Relaxed structures: amorphous C33H27Si27N13 at 2.168 g/cm³

A learned potential made each cell by melting and quenching, and DFT then relaxed it at 0 K.

A cell of the glass, at a fixed density (C41H34N16Si34), relaxed in r2SCAN+rVV10:
125
Lattice="10.932 0 0 0 10.932 0 0 0 10.932" pbc="T T T"
Si 6.266 3.115 0.12
C 1.642 5.698 0.101
C 4.413 2.741 0.233
C 3.31 8.065 0.165
C 0.732 3.301 0.344
H 3.766 3.587 0.532
C 10.495 10.576 0.528
H 6.066 7.981 0.587
H 6.731 10.131 0.668
H 10.854 6.903 0.759
C 1.112 4.58 0.894
C 4.048 1.464 0.991
H 0.693 2.43 1.002
H 7.236 6.059 0.957
H 2.946 1.455 1.137
Si 2.971 6.577 1.147
Si 3.329 9.629 1.226
C 1.49 9.666 1.277
H 9.519 2.136 1.546
C 4.624 5.8 1.515
H 5.161 6.755 1.628
C 0.325 10.477 1.62
C 7.552 6.136 2.004
H 8.647 6.174 1.978
Si 7.316 3.289 2.128
C 0.719 4.857 2.213
C 9.132 2.774 2.345
H 7.221 7.116 2.371
H 0.059 0.01 2.561
N 4.318 10.102 2.645
C 2.012 6.94 2.676
Si 10.154 4.154 2.825
Si 4.501 0.888 2.901
C 7.026 4.978 2.892
C 1.016 6.063 2.979
H 4.72 3.528 3.072
Si 5.141 4.968 3.107
H 1.573 2.111 3.232
C 7.183 1.841 3.277
H 2.187 7.781 3.344
H 4.553 7.735 3.406
H 1.539 0.396 3.564
C 8.555 2.01 3.556
N 6.193 1.035 3.756
C 1.717 1.367 4.027
Si 4.683 9.076 3.985
N 9.549 5.156 4.052
C 3.272 1.377 4.395
Si 7.888 5.146 4.515
H 1.026 9.572 4.518
Si 0.037 6.048 4.554
H 3.565 2.388 4.725
N 6.337 9.264 4.651
C 0.596 1.627 5.141
Si 9.487 1.665 5.103
H 10.284 9.724 5.053
Si 6.686 10.93 5.157
Si 4.457 5.637 5.335
N 3.566 9.491 5.281
C 0.387 9.579 5.41
N 0.844 4.849 5.512
N 7.381 6.469 5.556
N 8.322 0.456 5.721
Si 6.484 7.931 5.812
Si 3.673 0.202 5.86
N 4.851 7.26 5.878
Si 0.419 7.836 6.04
Si 0.499 3.255 6.149
Si 2.273 5.586 6.148
Si 0.728 0.212 6.423
N 9.722 2.87 6.417
N 2.056 7.306 6.421
C 5.449 0.317 6.539
Si 6.942 4.944 6.481
Si 3.549 8.228 6.482
N 5.245 4.663 6.585
H 5.61 1.339 6.913
H 9.32 6.808 6.98
C 2.413 0.336 7.242
Si 8.699 0.219 7.425
C 10.083 7.451 7.43
C 1.799 3.35 7.523
C 2.604 4.456 7.543
C 6.984 8.713 7.459
N 10.452 0.307 7.691
C 8.34 9.339 7.734
Si 8.904 3.038 7.921
C 9.544 8.722 7.976
Si 5.604 9.945 7.958
C 7.697 4.46 8.089
H 10.682 6.869 8.14
H 6.88 7.837 8.119
Si 4.382 4.661 8.16
C 4.058 8.883 8.159
N 8 1.574 8.302
Si 2.411 1.832 8.385
H 6.816 3.982 8.551
Si 2.781 10.121 8.697
H 8.95 6.122 8.757
Si 10.658 9.931 8.839
Si 4.45 2.579 9.2
C 8.263 5.389 9.162
N 1.304 9.361 9.205
Si 6.578 1.532 9.334
C 4.709 6.002 9.344
C 9.921 3.563 9.418
H 1.539 1.408 9.515
H 7.451 5.945 9.639
Si 4.52 7.805 9.689
C 5.922 10.755 9.695
H 10.904 6.656 9.947
H 2.015 5.372 10.059
H 6.993 7.698 10.079
C 0.017 3.272 10.159
C 8.992 4.532 10.183
H 7.787 9.78 10.254
N 9.993 10.334 10.375
Si 4.161 0.068 10.534
C 6.202 8.331 10.491
C 6.738 9.777 10.559
H 8.268 3.941 10.763
Si 5.254 5.164 10.787
C 0.592 6.862 10.824
Si 1.518 8.518 10.771
H 9.553 5.136 10.9

A cell of the glass, at a fixed density (C40H32N16Si32), relaxed in r2SCAN+rVV10:
120
Lattice="10.7799 0 0 0 10.7799 0 0 0 10.7799" pbc="T T T"
C 10.136 5.317 0.118
N 5.137 5.252 0.18
Si 8.27 5.571 0.289
C 0.408 6.13 0.548
Si 4.565 6.96 0.466
C 6.259 7.811 0.503
H 1.214 9.47 0.549
H 7.426 0.605 0.631
C 7.739 10.353 0.845
C 1.426 10.504 0.848
C 5.357 2.493 1.024
H 9.113 2.678 1.038
C 7.585 7.101 1.119
H 8.367 7.867 1.112
C 4.703 10.517 1.393
Si 5.581 4.215 1.494
H 8.588 10.417 1.522
H 0.643 0.001 1.575
Si 6.188 9.41 1.561
N 7.391 4.523 1.71
C 0.147 6.954 1.716
H 9.859 7.086 1.89
Si 2.94 10.506 1.982
N 3.986 6.923 2.066
H 10.089 9.543 2.219
Si 8.469 3.147 2.288
Si 4.744 1.393 2.361
H 0.413 2.374 2.418
N 3.075 1.293 2.745
C 0.927 7.51 2.669
H 8.747 0.966 2.814
H 1.306 3.849 2.761
Si 7.553 6.089 2.814
Si 2.746 7.669 2.945
N 4.821 4.508 3.025
N 8.05 1.645 3.115
H 8.944 8.564 3.133
C 0.833 2.979 3.237
C 9.858 9.171 3.217
N 2.778 9.364 3.227
C 9.433 4.162 3.505
Si 4.61 6.18 3.491
Si 6.538 8.667 3.692
N 5.532 1.947 3.819
C 0.269 8.394 3.755
C 8.891 5.344 3.935
H 9.591 10.016 3.86
C 6.309 6.793 3.99
Si 2.13 1.897 4.058
C 10.53 3.429 4.21
Si 6.923 1.141 4.39
Si 4.782 3.406 4.423
N 3.342 6.897 4.423
Si 1.59 9.602 4.457
H 10.725 7.75 4.584
N 1.244 0.491 4.65
H 10.099 2.555 4.722
C 6.518 10.043 4.883
H 0.214 4.048 4.977
C 3.191 2.889 5.201
H 0.551 0.691 5.366
C 9.186 5.68 5.363
H 1.363 5.854 5.398
H 10.242 5.717 5.628
H 7.36 1.729 5.677
Si 6.499 6.054 5.749
H 9.094 8.533 5.681
C 5.314 4.584 5.786
N 2.115 8.903 5.918
Si 2.863 7.358 6.029
C 6.102 9.788 6.199
H 9.165 10.197 6.232
N 1.669 6.078 6.347
C 8.253 5.706 6.359
C 3.163 3.52 6.532
H 10.585 9.117 6.452
C 9.492 9.184 6.464
H 10.48 3.285 6.692
C 4.312 4.53 6.723
H 2.344 9.539 6.676
Si 5.943 8.013 6.915
Si 1.808 4.626 7.283
C 4.135 7.591 7.394
C 0.236 3.578 7.593
Si 6.019 0.146 7.693
N 5.203 1.709 7.782
H 8.671 0.344 7.864
Si 3.55 2.201 7.99
H 0.658 2.662 8.043
C 7.741 0.849 8.093
Si 4.178 5.835 8.112
Si 8.94 8.546 8.099
Si 8.876 5.584 8.171
N 7.244 8.068 8.174
N 9.912 7.076 8.435
C 10.168 4.309 8.566
C 7.785 2.049 8.688
C 0.342 7.379 8.835
C 2.569 5.192 8.889
Si 3.703 8.793 8.867
H 8.718 2.516 8.99
Si 6.079 2.697 8.967
Si 2.651 0.266 9.142
C 5.319 9.829 9.125
Si 5.929 5.003 9.375
N 7.665 5.382 9.46
C 9.216 9.535 9.641
Si 6.667 8.731 9.68
C 10.533 4.344 9.867
Si 1.728 6.571 9.893
H 0.294 0.746 10.044
Si 3.054 3.761 9.978
H 10.191 9.896 9.957
H 0.571 3.681 10.192
C 3.231 7.647 10.216
C 8.08 9.693 10.334
Si 4.674 0.281 10.378
C 1.319 0.682 10.427
C 5.486 1.964 10.555
H 1.582 1.7 10.757

A cell of the glass, at a fixed density (C41H34N16Si34), relaxed in r2SCAN+rVV10:
125
Lattice="10.932 0 0 0 10.932 0 0 0 10.932" pbc="T T T"
C 9.125 1.272 0.091
Si 5.035 3.156 0.066
H 4.838 7.969 0.061
Si 7.563 8.763 0.077
Si 2.192 10.383 0.122
Si 0.467 2.735 0.213
C 2.347 2.898 0.215
C 0.326 10.846 0.162
H 8.149 4.013 0.343
C 4.519 6.947 0.347
C 3.531 2.038 0.446
N 6.194 9.964 0.453
C 3.617 0.656 0.599
Si 2.6 7.278 0.645
H 3.344 4.817 0.715
C 2.504 4.216 1.077
N 2.205 8.947 1.138
H 9.061 1.264 1.198
H 5.494 4.053 1.159
H 0.007 10.736 1.21
Si 10.367 7.554 1.278
N 8.561 7.979 1.285
Si 5.05 10.739 1.496
Si 1.183 5.605 1.821
C 10.729 3.063 1.897
Si 5.454 6.678 2.032
H 2.799 3.869 2.075
H 9.075 4.913 2.211
H 10.156 2.297 2.435
H 4.317 9.594 2.394
H 2.338 0.586 2.455
C 0.036 4.237 2.502
C 8.144 5.288 2.623
Si 7.802 7.119 2.601
H 6.377 1.432 2.84
N 10.799 8.603 2.771
Si 1.534 9.192 2.76
C 5.827 0.508 3.054
H 6.646 9.411 3.077
H 4.016 3.218 3.207
C 7.286 4.433 3.208
Si 4.277 8.169 3.22
C 1.794 0.068 3.259
H 0.822 0.581 3.304
H 7.557 3.371 3.278
H 10.58 4.4 3.514
H 7.801 10.605 3.455
C 6.756 10.348 3.645
H 5.015 0.782 3.741
Si 5.611 5.044 3.809
C 2.575 8.07 3.813
H 1.533 2.719 3.889
Si 1.663 6.46 3.996
C 4.399 3.67 4.127
N 8.37 7.691 4.212
Si 10.133 8.175 4.403
C 2.474 0.245 4.601
H 9.185 0.375 4.605
H 5.022 2.885 4.59
N 0.189 6.862 4.9
C 3.686 8.358 4.936
C 1.724 2.655 4.966
C 2.265 1.335 5.391
H 9.155 2.484 5.438
Si 3.04 3.933 5.434
C 5.727 6.025 5.415
H 0.807 2.906 5.499
Si 7.078 7.448 5.52
Si 6.519 9.772 5.462
C 2.459 5.72 5.567
N 10.511 9.373 5.727
Si 3.517 10.028 5.654
Si 3.97 6.801 5.978
Si 9.4 10.727 5.956
N 5.129 10.618 6.113
C 9.619 2.466 6.432
Si 0.783 6.249 6.396
N 7.876 10.164 6.562
H 6.729 1.714 6.651
C 10.094 3.74 6.806
C 10.704 4.802 6.857
C 9.834 1.266 7.042
C 4.065 3.585 6.961
H 8.985 7.46 7.024
Si 5.389 5.015 7.064
Si 0.721 9.207 7.143
C 2.458 10.047 7.135
Si 2.579 1.086 7.232
C 7.945 7.131 7.193
Si 5.61 0.947 7.267
H 8.012 6.057 7.405
C 4.215 2.143 7.593
N 0.713 7.47 7.661
C 4.497 6.564 7.775
H 5.358 7.247 7.87
H 2.965 9.561 7.981
Si 7.539 9.791 8.228
C 1.465 1.774 8.399
C 3.799 3.404 8.45
C 7.479 7.925 8.38
N 10.924 10.08 8.434
H 6.514 3.35 8.484
Si 10.871 0.944 8.574
N 6.236 10.925 8.63
C 6.097 4.343 8.666
H 8.437 2.977 9.105
Si 2.109 3.197 9.211
H 6.843 4.95 9.174
C 4.724 4.199 9.417
Si 0.75 6.898 9.351
Si 3.985 6.121 9.551
C 7.293 7.508 9.652
H 2.584 9.874 9.732
C 0.6 4.229 9.83
N 0.021 5.352 9.755
H 7.343 6.459 9.941
N 2.393 6.803 9.884
C 8.634 9.947 9.908
Si 10.461 9.548 9.986
Si 6.472 0.429 10.268
C 8.282 0.249 10.468
C 10.562 1.187 10.49
Si 8.026 2.757 10.51
N 10.826 7.954 10.477
N 6.391 2.091 10.718

A cell of the glass, at a fixed density (C41H34N16Si34), relaxed in r2SCAN+rVV10:
125
Lattice="10.932 0 0 0 10.932 0 0 0 10.932" pbc="T T T"
C 3.915 4.048 0.105
C 5.25 9.856 0.209
C 6.587 9.999 0.205
C 9.701 5.568 0.424
Si 2.146 4.235 0.688
C 9.576 6.853 0.727
H 8.883 0.023 0.803
H 4.647 1.544 0.816
N 1.471 2.587 0.793
H 7.252 9.373 0.812
Si 4.103 8.56 0.879
H 5.885 4.277 1.092
N 0.152 8.804 1.106
C 4.827 4.126 1.347
Si 1.373 9.997 1.353
H 9.84 2.99 1.849
C 4.836 7.187 1.798
N 2.828 9.229 1.942
H 4.762 3.22 1.967
N 2.352 5.149 2.147
Si 10.255 7.758 2.238
Si 4.117 5.584 2.311
Si 1.06 1.998 2.356
H 6.541 8.375 2.402
N 0.873 0.26 2.516
H 6.848 6.636 2.489
C 6.072 7.416 2.605
H 4.285 0.599 2.788
C 10.311 2.736 2.81
N 8.881 8.535 2.921
H 6.945 0.407 3.002
Si 1.146 5.377 3.38
N 0.353 6.959 3.422
C 10.693 4.055 3.606
Si 3.115 9.578 3.626
C 3.735 0.431 3.732
H 9.793 4.677 3.732
C 7.265 0.967 3.891
Si 9.045 1.619 3.963
N 4.596 5.708 3.992
C 8.341 8.841 4.035
Si 2.757 2.001 4.056
H 7.271 9.084 4.062
Si 0.664 0.095 4.295
Si 5.4 7.214 4.433
H 8.217 6.574 4.714
C 4.538 8.859 4.707
C 9.849 0.099 4.847
Si 0.5 7.995 4.844
C 1.655 9.493 4.8
N 3.821 3.071 4.898
N 2.057 5.34 4.856
Si 5.016 10.675 4.875
C 6.528 0.81 5.037
H 7.334 5.073 4.96
C 1.267 1.703 5.124
Si 3.678 4.778 5.059
Si 0.007 3.17 5.255
Si 9.629 9.259 5.353
C 9.184 2.603 5.507
C 7.661 5.995 5.459
H 8.579 3.455 5.788
C 6.429 6.769 6.014
H 8.381 5.715 6.234
C 4.253 9.583 6.18
H 7.302 8.777 6.264
Si 9.494 1.087 6.426
Si 1.416 5.605 6.412
N 0.689 7.146 6.396
Si 2.431 9.934 6.501
Si 4.228 2.869 6.629
Si 6.328 1.635 6.745
C 0.326 4.167 6.747
Si 1.611 1.183 6.903
C 4.088 4.779 6.891
C 6.804 8.012 6.889
H 7.315 2.665 7.068
N 10.082 9.241 7.087
Si 5.636 5.711 7.417
C 2.787 5.302 7.648
Si 5.368 9.035 7.624
C 2.924 2.152 7.737
H 8.631 7.116 7.736
Si 0.382 8.185 7.746
C 10.88 1.181 7.762
H 7.893 4.565 7.867
C 7.758 7.692 8.05
N 1.773 9.221 7.99
C 0.222 3.764 8.06
Si 9.757 10.593 8.123
H 3.006 6.237 8.165
C 6.935 4.706 8.373
Si 6.398 0.053 8.504
H 9.378 2.624 8.513
H 8.121 8.619 8.49
C 10.477 2.481 8.557
H 6.572 3.716 8.652
C 4.926 6.72 8.805
Si 1.852 4.225 8.852
H 7.265 7.157 8.859
C 4.476 7.972 8.976
C 2.786 2.59 9.137
H 7.145 5.237 9.307
N 10.923 7.445 9.278
H 4.973 3.042 9.394
Si 2.554 9.743 9.476
H 10.698 2.375 9.629
H 4.592 6.007 9.561
Si 4.515 0.058 9.79
Si 10.788 5.707 9.854
C 9.686 10.093 9.909
C 4.098 2.883 10.039
H 2.729 7.32 10.097
C 3.398 8.192 10.093
H 10.699 10.485 10.139
C 7.288 0.129 10.325
N 1.4 5.067 10.314
H 9.159 1.167 10.445
H 4.075 4.982 10.491
C 8.78 0.159 10.646
Si 10.186 8.38 10.576
H 6.897 1.106 10.658
Si 2.268 1.482 10.656
N 1.676 10.746 10.715
C 4.111 1.562 10.797

A cell of the glass, at a fixed density (C40H32N16Si32), relaxed in r2SCAN+rVV10:
120
Lattice="10.7799 0 0 0 10.7799 0 0 0 10.7799" pbc="T T T"
Si 7.297 0.347 0.084
H 1.004 2.855 0.101
Si 5.434 6.783 0.107
C 9.726 2.512 0.404
C 3.759 5.929 0.436
H 0.41 6.107 0.674
C 0.144 3.075 0.753
C 8.318 8.653 0.79
H 4.848 8.955 0.78
Si 7.938 2.864 0.98
H 9.28 9.122 1.02
N 4.176 1.175 1.419
N 6.948 1.472 1.354
C 8.041 7.5 1.418
C 6.761 6.815 1.452
C 3.046 5.65 1.583
H 10.065 0.351 1.745
Si 1.229 6.187 1.905
Si 2.71 1.659 2.056
H 8.813 7.063 2.051
H 0.248 8.383 2.096
Si 5.527 1.78 2.311
H 1.977 8.509 2.332
Si 0.579 3.561 2.5
C 6.665 6.031 2.549
N 2.333 3.198 2.567
N 5.086 3.473 2.553
N 7.862 3.591 2.557
C 1.102 7.9 2.594
N 1.705 0.575 2.812
Si 3.617 4.398 2.853
Si 10.754 0.8 3.008
Si 6.423 4.376 3.121
N 0.466 5.147 3.142
H 7.543 6.195 3.195
H 4.467 9.835 3.327
N 10.346 2.47 3.383
H 7.969 10.148 3.375
C 5.464 0.872 3.945
Si 8.765 2.985 3.92
H 7.892 7.685 3.995
C 4.337 10.557 4.149
Si 2.388 0.086 4.403
Si 0.841 8.005 4.435
C 10.411 10.548 4.411
N 3.755 4.948 4.479
H 3.215 8.076 4.598
Si 10.489 5.369 4.721
Si 8.622 10.52 4.659
N 6.434 4.365 4.846
N 9.004 4.5 4.833
C 6.415 1.042 4.911
C 0.761 9.778 4.942
C 7.868 1.556 4.957
N 10.206 7.082 5.001
H 4.611 10.014 5.068
C 2.485 7.644 5.303
Si 8.525 7.651 5.314
H 2.005 2.269 5.637
Si 4.951 4.422 5.644
H 10.619 2.097 5.722
Si 3.143 6.005 5.74
H 6.185 0.523 5.849
N 8.265 9.294 5.848
C 2.411 1.277 5.864
Si 7.689 4.832 5.911
H 3.467 1.448 6.108
C 0.701 4.581 6.158
H 4.623 3.14 6.289
N 7.63 6.538 6.379
C 10.124 2.511 6.6
C 1.922 4.914 6.608
C 2.523 8.422 6.661
Si 8.347 2.003 6.785
C 4.722 5.927 6.846
H 3.498 8.91 6.798
Si 1.083 9.653 6.793
C 1.654 0.643 7.036
C 10.567 3.738 6.977
H 0.698 1.171 7.207
C 7.631 3.67 7.44
H 2.259 4.389 7.51
Si 6.299 6.966 7.501
H 2.448 7.729 7.511
Si 7.902 9.576 7.517
C 7.569 0.639 7.82
H 9.26 7.688 7.805
N 6.429 8.669 7.947
C 9.953 4.529 8.06
C 8.623 4.481 8.268
H 0.734 5.994 8.311
C 9.334 8.654 8.334
C 0.033 9.084 8.296
H 0.588 8.166 8.537
C 6.546 1.134 8.642
Si 4.568 5.385 8.633
Si 2.211 0.499 8.751
Si 6.473 2.991 8.807
C 4.735 3.589 8.829
C 0.028 5.411 8.904
C 3.811 2.765 9.192
C 6.185 6.135 9.245
H 9.074 8.407 9.366
H 10.213 6.1 9.499
H 2.725 6.922 9.511
C 5.785 0.344 9.639
H 0.604 4.797 9.602
Si 6.043 9.247 9.583
C 3.002 1.861 9.651
Si 7.705 5.163 9.737
H 2.365 5.214 9.757
C 3.161 5.957 9.806
Si 0.514 10.199 9.811
Si 9.493 0.976 10.148
Si 2.956 9.456 10.144
N 7.203 3.586 10.336
Si 4.116 0.646 10.526
C 4.64 8.496 10.576
H 8.582 5.798 10.727
C 7.406 9.363 10.773

A cell of the glass, at a fixed density (C41H34N16Si34), relaxed in r2SCAN+rVV10:
125
Lattice="10.932 0 0 0 10.932 0 0 0 10.932" pbc="T T T"
C 6.707 4.789 0.027
C 4.877 6.871 0.205
Si 8.324 1.86 0.274
H 2.26 9.283 0.313
C 5.203 5.371 0.44
H 8.228 6.305 0.466
Si 6.269 2.984 0.573
C 2.887 10.129 0.61
C 8.758 9.971 0.691
C 8.073 5.261 0.766
Si 3.655 1.765 0.875
C 10.886 7.441 0.972
Si 1.87 4.37 1.119
H 0.955 7.857 1.128
N 0.115 4.197 1.152
H 10.835 6.497 1.517
N 5.727 9.334 1.476
N 2.491 2.821 1.58
Si 9.673 8.638 1.656
Si 5.013 7.797 1.822
Si 7.338 9.647 1.894
Si 4.149 10.037 1.938
C 8.806 2.39 2.069
Si 4.613 5.129 2.295
C 8.102 5.245 2.271
N 2.826 5.378 2.265
Si 10.463 3.082 2.363
N 8.112 8.166 2.391
C 4.431 0.807 2.486
C 6.113 2.891 2.547
C 0.47 1.509 2.84
N 7.403 0.045 2.991
Si 7.805 3.669 2.992
C 10.653 0.406 3.06
C 5.607 6.601 3.091
C 3.705 8.694 3.144
Si 8.903 0.933 3.153
Si 2.107 2.208 3.187
C 5.063 3.589 3.24
Si 7.583 6.707 3.169
Si 6.097 1.126 3.324
H 10.492 5.711 3.519
C 3.58 1.274 3.614
Si 10.917 9.592 3.552
H 10.401 3.776 3.668
Si 2.165 5.349 3.864
C 0.46 6.048 4.04
Si 2.309 9.347 4.185
Si 4.45 7.385 4.301
C 2.005 3.58 4.539
Si 4.45 2.555 4.699
N 7.937 3.721 4.715
N 8.316 6.666 4.825
N 8.929 1.094 4.927
N 3.106 6.417 4.862
H 1.013 3.538 5.005
C 0.346 6.945 5.05
N 9.707 9.258 4.963
C 5.799 1.381 5.289
H 5.155 0.509 5.496
H 6.424 8.136 5.514
C 3.081 3.303 5.634
Si 7.882 5.187 5.643
Si 9.629 7.563 5.563
Si 8.718 10.471 5.578
Si 2.008 7.512 5.715
Si 8.288 2.441 5.818
C 5.443 7.782 5.853
H 3.384 4.221 6.143
H 2.708 2.583 6.371
H 4.956 8.575 6.424
C 6.293 5.422 6.546
C 6.746 1.668 6.554
C 5.526 6.534 6.67
H 0.804 4.392 7.048
H 0.632 9.275 6.997
C 8.977 4.65 7.105
C 9.235 3.293 7.186
N 9.707 7.449 7.342
H 4.307 10.383 7.267
Si 7.453 0.036 7.466
H 4.834 6.553 7.514
H 4.924 2.315 7.601
H 3.008 6.492 7.598
C 2.418 7.419 7.574
C 6.007 2.45 7.723
H 2.408 4.112 7.717
H 3.131 8.231 7.746
C 1.352 4.152 7.968
Si 6.327 4.297 8.032
H 6.302 8.883 8.048
Si 10.841 8.567 8.103
Si 9.248 6.022 8.348
C 4.698 10.349 8.29
H 7.06 6.999 8.375
C 6.165 9.92 8.372
C 0.921 2.82 8.577
H 4.542 0.403 8.73
H 6.219 1.984 8.698
Si 10.064 2.387 8.663
C 1.378 7.377 8.736
H 4.204 4.457 8.803
Si 9.505 0.002 8.906
H 4.078 9.665 8.877
C 7.601 6.427 9.131
C 1.877 2.038 9.22
H 2.891 2.448 9.192
Si 1.138 5.495 9.256
H 6.482 9.935 9.424
C 6.895 5.1 9.481
N 10.352 5.456 9.622
H 1.846 7.852 9.612
H 0.913 0.187 9.82
C 1.798 0.819 9.93
H 7.71 7.124 9.968
N 9.323 2.875 10.197
Si 4.032 4.377 10.289
N 2.335 4.903 10.485
H 5.595 7.349 10.461
C 8.815 0.057 10.7
H 3.886 7.002 10.681
N 4.655 2.786 10.828
C 2.755 0.418 10.895
Si 9.704 4.447 10.889
H 10.724 7.241 10.85
